Relaxed structures: amorphous C38N27Si21H14 at 2.864 g/cm³

A learned potential made each cell by melting and quenching, and DFT then relaxed it at 0 K.

A cell of the glass, at a fixed density (C42H16N30Si23), relaxed in r2SCAN+rVV10:
111
Lattice="9.7259 0 0 0 9.7259 0 0 0 9.7259" pbc="T T T"
Si 4.413 7.044 0.043
Si 2.648 1.806 0.254
Si 3.688 4.27 0.258
H 0.224 1.053 0.484
C 2.078 0.14 0.991
H 8.766 1.992 0.969
H 5.448 2.417 1.199
C 0.603 0.437 1.282
N 2.05 3.028 1.274
H 0.974 7.544 1.319
C 9.664 7.797 1.494
C 9.292 9.098 1.488
C 8.724 6.703 1.659
C 4.664 4.276 1.83
C 4.774 7.411 1.83
H 3.396 8.47 1.827
C 7.922 9.467 1.805
C 6.951 8.43 1.882
C 8.48 2.112 2
C 5.387 3.111 2.014
C 7.388 7.097 1.952
C 5.567 8.686 2.134
H 0.593 1.013 2.194
H 6.7 6.316 2.236
C 2.802 9.296 2.225
C 7.519 1.035 2.288
H 9.017 5.849 2.308
C 5.217 0.21 2.675
C 9.218 3.03 2.679
Si 1.307 3.242 2.743
C 3.787 0.548 2.824
C 6.283 1.197 2.911
H 2.652 5.122 2.93
C 4.629 5.167 2.899
C 4.33 6.598 2.863
N 1.703 4.851 3.146
C 5.922 2.64 3.21
C 3.301 1.664 3.421
N 1.931 1.931 3.704
H 3.963 2.433 3.76
Si 2.242 8.296 3.776
C 8.766 3.633 3.915
N 0.724 7.435 3.854
C 5.087 4.682 4.134
N 8.96 4.914 4.089
C 3.739 7.138 4.067
Si 0.715 5.748 4.171
C 5.777 3.493 4.33
N 7.47 7.97 4.333
N 9.427 0.202 4.397
Si 9.09 8.268 4.647
N 8.148 2.777 4.713
H 2.955 4.101 4.701
Si 1.182 0.909 4.879
N 2.294 9.386 5.135
C 3.964 6.547 5.274
C 4.62 5.229 5.442
Si 8.552 1.302 5.51
H 3.31 2.101 5.524
Si 6.627 8.553 5.642
C 3.315 4.228 5.715
C 6.138 3.435 5.837
C 7.618 3.044 6.021
C 1.081 5.69 6.017
H 5.326 1.529 6.147
N 0.452 1.694 6.2
C 3.667 2.836 6.24
N 5.076 9.189 6.202
N 7.561 0.173 6.34
C 5.874 4.893 6.339
N 9.368 7.546 6.313
Si 3.37 8.906 6.313
C 6.995 5.854 6.353
C 9.444 6.136 6.394
C 5.125 2.527 6.541
C 2.151 4.755 6.542
C 8.3 5.354 6.522
C 3.34 7.059 6.498
N 6.627 7.139 6.691
N 8.413 3.971 6.808
C 2.166 6.227 6.894
H 3.075 2.657 7.134
H 1.851 4.05 7.304
H 4.096 6.894 7.268
Si 0.521 1.306 7.818
N 3.339 0.016 7.905
Si 9.468 8.125 7.907
Si 4.993 9.432 7.948
Si 7.553 0.478 8.036
N 0.847 9.361 8.164
N 8.668 1.664 8.445
Si 5.377 2.365 8.377
Si 8.221 3.3 8.394
Si 6.021 4.976 8.386
Si 6.852 7.51 8.361
N 8.018 8.672 8.626
N 6.018 0.835 8.658
Si 1.819 6.317 8.678
N 1.484 2.27 8.766
N 0.178 6.731 8.812
N 6.582 3.46 8.864
N 5.367 8.074 8.868
N 7.216 6.019 9.035
N 4.582 5.463 9.092
Si 2.264 9.05 9.07
N 4.02 2.657 9.368
N 2.786 7.484 9.425
N 9.195 4.172 9.539
N 2.132 4.939 9.565
Si 1.074 3.651 9.69
Si 8.763 5.827 9.686

A cell of the glass, at a fixed density (C41H15N29Si23), relaxed in r2SCAN+rVV10:
108
Lattice="9.6703 0 0 0 9.6703 0 0 0 9.6703" pbc="T T T"
C 4.007 1.464 0.125
C 9.642 2.009 0.092
Si 1.824 2.282 0.107
C 1.565 7.777 0.282
C 9.201 9.015 0.302
H 6.325 2.488 0.415
H 1.391 5.673 0.369
C 9.09 3.266 0.453
C 3.445 6.149 0.785
C 2.023 6.45 0.817
C 0.208 7.886 0.897
Si 5.126 8.07 0.936
C 6.222 5.387 0.995
C 7.464 4.76 1.074
N 6.493 9.088 1.101
Si 2.424 9.258 1.09
C 4.412 2.181 1.251
Si 9.456 0.725 1.431
C 5.895 2.328 1.399
C 2.165 3.097 1.713
C 9.47 3.849 1.673
C 5.57 6.417 1.842
N 3.881 8.84 1.849
C 4.095 6.105 1.991
C 0.093 7.125 2.033
N 1.305 0.373 2.148
H 6.136 3.156 2.064
C 8.385 4.647 2.078
Si 6.589 0.806 2.152
C 3.506 2.912 2.16
C 1.495 6.674 2.237
C 1.078 3.737 2.306
H 1.987 7.582 2.622
N 8.263 0.809 2.671
C 8.725 6.824 2.976
C 3.333 5.627 3.088
C 1.986 5.656 3.102
C 8.405 5.357 3.326
C 4.05 3.396 3.422
Si 4.333 9.197 3.417
Si 6.321 6.796 3.457
N 7.827 7.724 3.476
N 5.579 0.707 3.562
C 1.166 4.532 3.574
Si 1.436 0.471 3.811
H 4.612 2.639 3.937
C 3.98 4.674 3.943
Si 8.37 9.325 3.987
H 0.123 2.39 4.069
H 7.416 3.089 4.083
C 9.504 4.855 4.135
N 5.221 7.904 4.077
C 7.131 5.281 4.198
N 2.996 0.023 4.326
H 1.773 3.97 4.282
N 0.315 8.999 4.431
N 0.94 1.952 4.492
C 6.813 3.849 4.578
H 7.413 5.764 5.137
Si 5.928 0.876 5.229
C 4.315 5.237 5.225
N 7.543 0.396 5.327
C 5.92 3.497 5.549
N 3.82 6.52 5.624
Si 5.097 7.664 5.731
N 0.983 6.502 5.77
Si 9.651 5.125 5.859
Si 0.591 8.131 5.858
Si 3.113 0.113 6.038
N 5.498 2.264 6.067
C 5.067 4.517 6.097
Si 1.098 2.208 6.167
N 4.834 9.41 6.307
N 2.724 1.689 6.511
Si 2.444 6.792 6.483
N 0.816 3.823 6.586
N 6.276 7.101 6.609
N 2.147 8.514 6.635
Si 8.29 0.142 6.848
N 8.88 8.233 6.785
N 0.054 1.087 7.003
N 8.489 5.49 7.029
Si 7.749 7.008 7.208
Si 3.903 2.579 7.46
C 4.749 4.388 7.494
H 0.659 0.625 7.682
H 7.411 3.001 7.665
N 2.541 5.712 7.749
Si 5.411 -0.001 8.029
N 7.126 0.016 8.126
Si 1.415 4.466 8.067
C 3.813 5.338 8.141
H 4.744 7.46 8.354
C 7.061 3.624 8.478
C 5.87 4.268 8.473
N 4.718 1.475 8.577
N 2.468 3.229 8.563
Si 8.878 5.507 8.728
H 9.232 1.641 8.836
N 7.812 6.955 8.942
H 1.546 7.886 8.867
N 4.829 8.304 8.916
H 0.054 9.23 9.038
C 4.206 5.615 9.395
Si 7.553 8.599 9.472
C 7.946 3.965 9.586
C 5.487 5.06 9.585
N 2.741 0.843 9.66

A cell of the glass, at a fixed density (C41H15N29Si23), relaxed in r2SCAN+rVV10:
108
Lattice="9.6703 0 0 0 9.6703 0 0 0 9.6703" pbc="T T T"
N 8.321 3.354 0.011
Si 6.708 3.915 0.239
C 2.103 6.222 0.181
C 9.393 0.996 0.418
C 1.589 8.559 0.36
H 9.052 3.817 0.54
C 2.513 4.895 0.462
N 4.081 0.365 0.591
N 5.79 7.715 0.632
C 2.346 7.421 0.777
H 9.659 6.367 0.999
Si 7.116 8.773 0.963
C 1.744 0.102 1.119
Si 5.361 1.44 1.218
H 3.253 4.623 1.188
C 2.906 0.787 1.276
C 0.508 0.703 1.662
N 6.483 4.605 1.672
C 9.09 5.88 1.772
N 6.697 0.566 1.862
N 3.23 7.459 1.909
N 8.119 7.957 2.005
C 2.983 1.956 2.093
Si 4.951 7.595 2.145
C 0.586 1.998 2.437
C 4.371 2.416 2.407
C 5.496 4.774 2.438
C 8.135 6.597 2.437
C 9.653 4.774 2.453
C 1.841 2.597 2.615
C 4.455 3.836 2.701
Si 9.443 8.78 2.743
C 8.96 2.463 2.863
C 2.855 6.661 2.923
C 8.726 3.809 3.006
C 1.165 5.022 3.026
H 3.647 0.169 3.095
C 5.218 6.037 3.142
Si 7.681 1.189 3.206
C 1.538 6.409 3.192
C 2.068 3.891 3.431
C 3.446 4.433 3.367
N 0.724 7.562 3.543
C 7.574 6.057 3.6
C 3.825 5.854 3.691
C 5.064 8.581 3.763
C 7.828 4.597 3.891
C 4.219 0.115 4.017
N 8.583 9.608 3.95
Si 4.941 1.815 4.09
H 6.887 4.088 4.117
C 6.259 6.48 4.194
H 2.278 0.812 4.403
N 6.621 1.879 4.368
H 1.829 3.609 4.461
C 5.837 7.873 4.594
H 3.732 6.124 4.745
C 3.069 0.368 5.031
H 6.112 5.874 5.101
Si 0.713 6.852 5.157
N 4.229 2.776 5.301
Si 8.771 4.376 5.52
Si 8.802 9.167 5.546
N 0.604 5.169 5.601
H 5.951 8.133 5.635
N 8.911 7.504 5.83
Si 7.335 1.892 5.929
N 8.848 2.678 5.902
N 0.56 0.204 6.128
N 2.07 7.46 6.085
Si 2.072 9.128 6.192
Si 3.179 1.801 6.306
N 7.573 0.27 6.435
Si 4.417 4.042 6.439
N 1.71 2.658 6.48
Si 1.59 4.339 6.724
N 3.137 5.096 6.724
Si 0.318 1.751 6.808
N 7.934 5.164 6.802
N 6.564 2.745 7.161
Si 6.457 4.507 7.233
Si 8.356 6.787 7.298
Si 2.788 6.638 7.409
N 6.742 7.418 7.598
N 2.702 0.212 7.693
N 3.975 2.704 7.684
Si 6.838 9.129 7.71
N 5.354 0.26 7.931
Si 5.451 1.954 8.143
N 4.102 7.462 8.219
H 1.927 0.491 8.305
C 0.954 4.713 8.401
H 3.377 2.976 8.471
H 9.551 4.521 8.485
C 0.128 7.183 8.522
C 9.566 1.284 8.575
C 1.3 6.21 8.592
Si 3.977 9.183 8.679
N 6.035 5.105 8.796
Si 5.653 6.801 8.795
N 7.764 9.184 9.116
C 9.144 9.57 9.132
C 0.402 8.382 9.18
H 7.534 1.536 9.26
C 1.788 4.014 9.399
C 8.486 1.973 9.461
H 1.782 2.937 9.54
N 5.756 2.51 9.669

A cell of the glass, at a fixed density (C42H16N30Si23), relaxed in r2SCAN+rVV10:
111
Lattice="9.7259 0 0 0 9.7259 0 0 0 9.7259" pbc="T T T"
N 5.187 3.041 0.106
C 4.993 6.918 0.13
H 0.941 1.13 0.261
N 0.557 4.114 0.263
Si 6.499 1.982 0.389
C 7.2 5.479 0.458
N 3.168 4.927 0.626
C 0.451 7.652 0.671
C 2.821 7.839 0.695
C 5.836 5.96 0.94
C 9.072 6.822 0.878
C 4.18 7.59 1.004
Si 8.923 3.401 1.073
Si 4.755 4.38 1.093
H 4.355 0.923 1.276
Si 1.718 4.607 1.387
C 1.679 7.419 1.399
H 2.459 1.298 1.453
H 9.03 9.04 1.506
C 7.966 4.903 1.72
H 6.177 9.252 1.801
N 6.809 1.882 2.085
N 9.474 2.15 2.136
C 8.861 6.134 2.143
C 6.028 6.815 2.203
C 4.512 0.669 2.33
C 4.802 7.76 2.269
N 8.374 9.149 2.278
N 2.189 0.977 2.403
H 7.267 4.619 2.511
C 5.37 9.17 2.522
C 1.642 6.446 2.555
Si 8.222 1.095 2.692
N 1.988 3.607 2.709
N 4.724 3.755 2.684
Si 7.65 7.61 2.75
C 3.271 0.489 2.996
C 0.336 5.909 2.956
Si 1.143 2.209 3.101
Si 5.457 2.241 3.063
C 2.916 6.111 3.427
H 1.017 9.208 3.398
C 4.195 7.027 3.478
Si 3.344 4.229 3.576
C 5.666 6.537 3.716
C 5.862 9.123 3.953
H 6.628 0.143 4.161
H 5.9 5.589 4.2
H 3.954 7.746 4.229
C 6.53 7.759 4.287
C 3.389 9.693 4.306
N 8.281 1.222 4.362
C 0.981 9.182 4.481
N 5.92 2.415 4.692
Si 9.457 5.201 4.669
N 1.018 2.092 4.772
H 0.619 8.202 4.778
C 4.685 9.39 4.823
N 3.456 3.476 5.138
N 8.323 3.97 5.065
C 2.29 9.471 5.093
Si 7.564 2.482 5.204
Si 2.37 6.134 5.248
Si 9.642 0.7 5.279
N 1.25 4.865 5.408
N 8.526 6.376 5.474
Si 1.783 3.274 5.723
H 1.59 7.272 5.69
H 4.206 7.174 5.828
Si 4.99 3.16 5.921
Si 7.416 7.772 5.929
N 3.875 6.228 6.001
C 4.86 9.053 6.135
N 8.567 9.053 6.128
N 6.048 4.558 6.461
Si 7.733 5.12 6.459
C 2.507 9.328 6.49
N 6.15 9.095 6.649
N 7.491 1.95 6.89
C 3.746 8.856 6.977
C 0.336 0.663 7.134
N 4.807 1.996 7.207
Si 4.89 5.559 7.183
N 1.319 3.087 7.343
C 8.997 9.314 7.32
Si 6.166 0.902 7.43
N 7.267 6.811 7.429
C 1.481 9.495 7.387
N 8.702 4.372 7.721
H 1.245 6.697 7.665
N 3.84 4.355 7.902
C 0.587 1.972 7.971
Si 8.502 2.682 8.03
Si 0.589 4.471 8.222
N 1.502 5.893 8.223
C 3.769 8.156 8.192
Si 4.025 2.761 8.541
C 4.52 6.878 8.482
C 8.011 7.278 8.462
C 8.872 8.448 8.454
C 1.523 8.94 8.655
Si 3.08 5.602 8.772
N 6.175 0.622 9.138
C 2.714 8.373 9.097
C 1.461 1.659 9.182
N 2.699 1.953 9.348
C 0.314 8.489 9.29
H 7.079 4.733 9.399
H 6.571 9.445 9.381
N 8.005 2.563 9.632
C 8.089 6.571 9.691

A cell of the glass, at a fixed density (C43H15N31Si24), relaxed in r2SCAN+rVV10:
113
Lattice="9.8332 0 0 0 9.8332 0 0 0 9.8332" pbc="T T T"
Si 4.458 5.671 0.086
N 8.481 2.548 0.198
N 6.608 0.173 0.29
N 0.755 4.207 0.261
H 1.623 8.706 0.433
Si 8.839 4.177 0.572
C 4.192 9.499 0.6
Si 1.496 5.758 0.697
H 6.049 7.291 0.683
N 6.061 2.891 0.867
Si 7.287 1.633 0.98
C 5.501 9.77 1.069
H 2.702 3.786 1.319
C 1.78 9.297 1.341
C 3.14 0.052 1.382
C 0.687 0.574 1.413
N 8.123 7.38 1.51
H 4.06 2.86 1.744
H 3.783 7.555 1.69
C 9.163 9.79 1.671
C 9.134 8.397 1.776
C 4.514 4.991 1.867
C 3.513 3.748 2.037
N 7.855 4.643 2.062
Si 6.111 4.032 2.177
N 1.608 5.546 2.312
C 5.682 0.153 2.435
C 8.079 0.765 2.363
C 3.395 0.957 2.435
C 1.055 1.599 2.486
C 0.365 7.816 2.514
C 1.606 8.362 2.524
C 2.38 1.851 2.835
Si 8.094 6.189 2.848
C 3.928 7.445 2.759
H 7.22 8.692 2.941
C 4.666 0.843 3.04
C 4.191 5.973 3.04
H 4.785 8.058 3.042
C 7.008 9.747 3.091
H 7.985 2.666 3.323
N 9.742 6.716 3.305
C 8.567 1.737 3.403
C 0.143 2.13 3.402
C 2.744 3.2 3.438
H 3.249 5.59 3.416
C 0.999 5.809 3.394
C 2.645 7.934 3.424
N 5.593 3.714 3.925
H 9.511 8.628 4.102
C 1.599 3.794 4.247
N 6.901 6.254 4.154
Si 5.333 5.376 4.334
C 4.805 1.208 4.397
C 0.466 3.012 4.471
C 7.081 0.184 4.636
C 1.296 5.17 4.613
Si 4.175 2.862 4.704
C 2.388 7.69 4.744
C 8.281 1.231 4.81
C 0.079 8.903 5.047
C 5.783 0.679 5.192
C 9.219 3.414 5.418
N 7.528 8.843 5.434
C 9.435 0.448 5.455
Si 6.723 7.342 5.494
N 5.082 7.928 5.465
C 8.173 2.541 5.587
C 1.222 8.106 5.603
C 0.429 5.553 5.743
H 6.588 3.898 5.845
N 4.356 5.446 5.828
Si 3.685 7.033 5.859
C 8.817 9.038 6.017
H 0.239 1.045 6.098
C 9.272 4.677 6.157
C 6.989 3.017 6.343
H 6.218 2.259 6.364
N 3.838 2.94 6.404
C 0.655 6.83 6.43
Si 4.948 9.383 6.361
N 3.394 0.219 6.836
H 9.527 7.12 6.858
N 6.945 6.416 6.984
Si 3.801 4.47 7.14
Si 2.113 8.925 7.072
N 3.067 7.489 7.432
Si 7.999 5.113 7.506
Si 3.689 1.709 7.624
N 2.183 4.74 7.675
N 7.295 3.449 7.764
N 5.735 8.898 7.786
Si 8.984 9.221 7.815
N 7.972 0.792 7.996
N 0.341 2.392 8.058
Si 1.877 6.437 8.177
N 0.869 9.522 8.177
N 5.282 1.716 8.314
Si 8.548 2.314 8.341
Si 6.523 7.483 8.31
Si 6.374 0.424 8.478
N 4.757 4.479 8.63
Si 1.48 3.529 8.653
N 8.12 8.056 8.708
N 2.575 2.105 8.885
Si 5.789 3.206 8.981
Si 1.115 1.141 9.126
N 8.239 5.337 9.225
N 0.632 6.835 9.465
H 4.039 8.928 9.521
N 2.891 6.178 9.71
N 5.723 6.818 9.671
Si 8.797 6.919 9.722

A cell of the glass, at a fixed density (C43H16N30Si23), relaxed in r2SCAN+rVV10:
112
Lattice="9.7504 0 0 0 9.7504 0 0 0 9.7504" pbc="T T T"
C 6.266 1.285 0.042
C 2.92 1.177 0.147
H 0.815 3.596 0.084
H 9.557 9.645 0.103
Si 3.965 8.432 0.307
H 2.945 4.116 0.43
H 3.148 2.174 0.557
C 0.353 0.66 0.654
C 9.162 1.969 0.728
H 1.664 7.822 0.746
C 2.88 5.108 0.868
N 3.443 0.156 1.045
C 0.443 3.14 0.998
H 5.677 7.059 1.117
N 7.514 8.798 1.093
Si 8.602 7.425 1.276
C 7.01 4.818 1.398
H 9.722 5.201 1.362
C 6.664 1.766 1.488
C 7.947 2.481 1.462
H 1.302 2.732 1.529
N 4.932 7.647 1.47
C 8.074 3.81 1.58
C 9.461 4.22 1.759
C 5.707 4.12 1.917
C 5.604 2.692 2.003
N 7.52 6.169 1.986
C 4.535 4.785 2.167
Si 7.28 0.19 2.339
C 3.277 5.143 2.279
N 0.227 8.01 2.331
Si 0.507 0.022 2.378
Si 3.459 0.606 2.708
N 4.456 2.208 2.65
N 8.776 0.497 3.116
N 1.81 1.015 3.096
Si 5.121 8.042 3.099
N 6.113 9.413 3.436
N 3.62 8.756 3.505
Si 9.413 4.304 3.63
Si 7.304 6.227 3.672
Si 2.395 5.192 3.888
N 0.761 5.634 3.887
Si 0.254 7.303 3.891
N 5.725 6.719 4.007
Si 4.229 3.002 4.235
N 7.819 4.674 4.227
N 9.74 2.757 4.35
Si 1.573 2.121 4.43
N 2.604 3.518 4.417
N 8.361 7.353 4.379
Si 8.652 1.433 4.504
N 7.015 1.945 4.614
Si 5.857 0.678 4.781
N 4.33 1.419 4.903
N 3.255 6.326 4.86
Si 2.915 8.072 4.899
N 1.218 8.256 4.953
N 5.27 4.162 5.062
Si 6.924 3.575 5.162
Si 4.881 5.898 5.227
N 1.825 1.078 5.809
C 8.229 7.619 5.774
N 8.994 0.436 5.872
H 1.352 5.335 6.167
Si 0.811 9.46 6.163
N 6.091 9.554 6.229
Si 3.456 0.906 6.275
N 3.564 8.917 6.317
C 0.475 4.859 6.53
H 2.127 6.678 6.487
Si 7.722 9.207 6.495
C 9.08 5.5 6.746
N 5.325 6.744 6.658
C 8.809 6.894 6.732
C 7.694 3.384 6.921
C 0.539 3.545 6.999
Si 5.033 8.398 7.032
H 6.997 5.445 7.058
C 9.067 2.85 7.164
C 4.047 2.259 7.427
C 7.862 4.869 7.383
H 5.268 6.22 7.524
C 2.278 6.733 7.531
C 1.602 2.881 7.603
C 2.977 3.243 7.591
C 6.671 2.622 7.732
C 5.242 2.941 7.686
N 0.889 8.73 7.788
C 3.473 4.485 7.904
C 9.399 1.904 8.12
C 4.88 4.277 8.166
N 7.846 8.977 8.174
C 2.802 5.704 8.314
C 1.834 7.783 8.275
Si 9.147 7.837 8.283
C 1.056 1.816 8.391
C 7.125 1.974 8.836
N 5.13 8.606 8.754
C 7.94 4.885 8.856
H 3.491 1.151 8.967
C 8.521 1.895 9.128
C 5.52 5.066 9.098
H 8.92 4.745 9.275
Si 6.675 9.23 9.387
C 1.471 1.151 9.513
H 5.223 1.507 9.602
C 6.843 4.938 9.629
H 4.881 5.814 9.552
N 9.266 6.935 9.621
C 2.691 6.088 9.664
C 2.326 7.543 9.677
